Relaxed structures: Fm-3m TiN(100) on Pm-3m LaSn3(100)

5 cells of TiN(100) on 2 of LaSn3(100), with [031] along [011]; the film is strained by +1.0% and +1.0% in the plane and −0.2% along its normal. The learned potential PET-MAD placed the film on the substrate, for up to three pairs of terminations. DFT then relaxed up to 6 Å on each side of the interface, with the rest of the substrate held and the rest of the film rigid, and the same atoms of each slab alone.

The interface (6 La, 30 N, 18 Sn and 30 Ti atoms), relaxed in r2SCAN+rVV10:
84
Lattice="4.7812 4.7812 0 -4.7812 4.7812 0 0 0 38.4" pbc="T T F"
Sn -2.386 4.755 6.546
Sn 2.395 4.755 6.546
Sn -0.007 2.398 6.553
Sn -0.007 7.18 6.553
Sn -2.389 2.389 8.67
Sn -2.389 7.17 8.67
La -0.003 4.781 9.168
La 4.778 4.781 9.168
Sn 0 2.391 11.417
Sn -2.391 4.781 11.417
Sn 2.391 4.781 11.417
Sn 0 7.172 11.417
La 0 0 13.808
Sn -2.391 2.391 13.808
Sn 2.391 2.391 13.808
La 0 4.781 13.808
Sn -2.369 4.849 16.181
Sn -0.019 7.165 16.165
Sn 0.001 2.382 16.27
Sn 2.462 4.837 16.275
Sn 2.354 2.465 18.271
La -0.041 4.929 18.541
La 0.211 9.333 18.602
Sn -2.058 2.312 18.995
N -0.86 5.355 21.207
N 0.054 8.289 21.221
N 1.002 1.517 21.29
N 1.944 4.416 21.315
Ti -1.859 7.303 21.308
N -1.864 2.497 21.398
Ti 0.101 3.372 21.432
Ti -2.747 4.437 21.407
Ti 3.802 5.375 21.443
Ti 0.988 6.36 21.41
Ti 1.037 1.529 23.426
N 0.06 3.454 23.417
N -2.806 4.417 23.405
Ti 1.96 4.397 23.434
Ti -0.888 5.383 23.401
N 3.88 5.37 23.429
N 1.009 6.331 23.413
N -1.848 7.284 23.372
Ti 0.045 8.252 23.402
Ti -1.862 2.506 23.457
N 1.017 1.545 25.538
N -1.852 2.504 25.545
Ti 0.073 3.458 25.507
Ti -2.803 4.426 25.498
N 1.974 4.417 25.541
N -0.894 5.37 25.527
Ti 3.884 5.362 25.507
Ti 1.005 6.33 25.502
Ti -1.852 7.282 25.503
N 0.063 8.24 25.529
Ti 1.017 1.548 27.635
Ti -1.852 2.504 27.635
N 0.063 3.459 27.607
N -2.805 4.415 27.607
Ti 1.973 4.417 27.635
Ti -0.895 5.373 27.635
N 3.888 5.371 27.607
N 1.02 6.327 27.607
N -1.849 7.284 27.607
Ti 0.061 8.242 27.635
N 1.02 1.546 29.728
N -1.849 2.502 29.728
Ti 0.062 3.459 29.708
Ti -2.807 4.415 29.708
N 1.976 4.415 29.728
N -0.892 5.371 29.728
Ti 3.887 5.371 29.708
Ti 1.018 6.328 29.708
Ti -1.851 7.284 29.708
N 0.064 8.239 29.728
Ti 1.02 1.546 31.699
Ti -1.849 2.502 31.699
Ti 1.976 4.415 31.699
Ti -0.893 5.371 31.699
Ti 0.063 8.24 31.699
N 0.064 3.46 31.871
N -2.804 4.416 31.871
N 3.889 5.372 31.871
N 1.021 6.329 31.871
N -1.848 7.285 31.871

The strained slab of Fm-3m TiN(100) alone (30 N and 30 Ti atoms), relaxed in r2SCAN+rVV10:
60
Lattice="4.7812 4.7812 0 -4.7812 4.7812 0 0 0 24" pbc="T T F"
N 1.042 1.56 6.704
N -1.827 2.516 6.704
N 1.998 4.429 6.704
N -0.871 5.385 6.704
N 0.085 8.254 6.704
Ti 0.085 3.472 6.87
Ti -2.784 4.429 6.869
Ti 3.91 5.385 6.869
Ti 1.042 6.342 6.869
Ti -1.827 7.298 6.869
N 0.085 3.473 8.835
N -2.783 4.429 8.835
N 3.91 5.385 8.835
N 1.041 6.342 8.835
N -1.827 7.298 8.835
Ti 1.042 1.56 8.869
Ti -1.827 2.516 8.869
Ti 1.997 4.429 8.869
Ti -0.871 5.385 8.869
Ti 0.086 8.255 8.869
Ti 0.086 3.472 10.924
Ti -2.783 4.428 10.923
Ti 3.911 5.384 10.923
Ti 1.042 6.341 10.923
Ti -1.827 7.297 10.923
N 1.042 1.56 10.974
N -1.827 2.516 10.974
N 1.998 4.428 10.974
N -0.871 5.384 10.974
N 0.086 8.253 10.974
N 0.087 3.472 13.04
N -2.781 4.428 13.04
N 3.912 5.384 13.04
N 1.044 6.341 13.04
N -1.825 7.297 13.04
Ti 1.041 1.561 13.068
Ti -1.828 2.518 13.068
Ti 1.997 4.43 13.068
Ti -0.872 5.386 13.068
Ti 0.085 8.255 13.068
Ti 0.086 3.472 15.142
Ti -2.783 4.428 15.142
Ti 3.911 5.385 15.142
Ti 1.042 6.341 15.142
Ti -1.827 7.297 15.142
N 1.044 1.559 15.162
N -1.825 2.515 15.162
N 2 4.428 15.162
N -0.869 5.384 15.162
N 0.088 8.253 15.162
Ti 1.043 1.559 17.133
Ti -1.825 2.515 17.133
Ti 2 4.428 17.133
Ti -0.869 5.384 17.133
Ti 0.087 8.253 17.133
N 0.088 3.473 17.304
N -2.78 4.429 17.304
N 3.913 5.386 17.304
N 1.045 6.342 17.304
N -1.824 7.298 17.304

The interface (6 La, 30 N, 18 Sn and 30 Ti atoms), relaxed in r2SCAN+rVV10:
84
Lattice="4.7812 4.7812 0 -4.7812 4.7812 0 0 0 38.4" pbc="T T F"
Sn 2.377 2.389 6.597
La -0.011 4.783 6.599
La 4.77 4.783 6.599
Sn 2.377 7.17 6.597
Sn 0.001 2.393 8.857
Sn -2.39 4.785 8.854
Sn 2.391 4.785 8.854
Sn 0.001 7.175 8.857
La 0 0 11.193
Sn -2.391 2.391 11.193
Sn 2.391 2.391 11.193
La 0 4.781 11.193
Sn 0 2.391 13.584
Sn -2.391 4.781 13.584
Sn 2.391 4.781 13.584
Sn 0 7.172 13.584
La 0.001 0.002 15.812
Sn 2.389 2.398 15.975
La -0.009 4.783 16.046
Sn 2.387 7.168 15.979
Sn -0.336 2.243 18.379
Sn 2.533 4.466 18.374
Sn -2.548 5.13 18.379
Sn 0.321 7.325 18.377
N -0.019 0.024 21.286
Ti -0.978 1.937 21.29
N 0.947 2.902 21.292
N -1.924 3.839 21.292
Ti 2.849 3.849 21.29
Ti -0.019 4.806 21.35
Ti -2.889 5.764 21.289
N 1.885 5.772 21.293
N -0.987 6.711 21.293
Ti 0.938 7.674 21.29
N -0.973 1.941 23.34
N 2.846 3.853 23.34
N -0.02 4.806 23.332
N -2.885 5.759 23.34
N 0.933 7.671 23.34
Ti -0.019 0.025 23.366
Ti 0.94 2.875 23.372
Ti -1.951 3.846 23.371
Ti 1.912 5.766 23.372
Ti -0.98 6.737 23.372
Ti -0.019 4.806 25.447
N -0.02 0.025 25.485
Ti -0.975 1.935 25.456
N 0.937 2.895 25.487
N -1.931 3.85 25.487
Ti 2.852 3.85 25.456
Ti -2.891 5.763 25.456
N 1.892 5.763 25.487
N -0.976 6.718 25.487
Ti 0.937 7.677 25.457
Ti -0.02 0.026 27.584
N -0.973 1.937 27.556
Ti 0.937 2.895 27.584
N 2.852 3.849 27.556
Ti -1.932 3.851 27.584
N -0.017 4.806 27.556
N -2.886 5.762 27.556
Ti 1.893 5.764 27.584
Ti -0.976 6.72 27.584
N 0.939 7.674 27.556
N -0.017 0.024 29.678
Ti -0.975 1.937 29.658
N 0.939 2.893 29.678
N -1.929 3.849 29.678
Ti 2.85 3.85 29.658
Ti -0.019 4.806 29.658
Ti -2.888 5.762 29.658
N 1.896 5.761 29.678
N -0.973 6.718 29.678
Ti 0.937 7.675 29.658
Ti -0.017 0.024 31.649
Ti 0.939 2.893 31.649
Ti -1.93 3.849 31.649
Ti 1.895 5.762 31.649
Ti -0.974 6.718 31.649
N -0.972 1.938 31.82
N 2.853 3.851 31.82
N -0.016 4.807 31.82
N -2.885 5.763 31.82
N 0.94 7.676 31.82
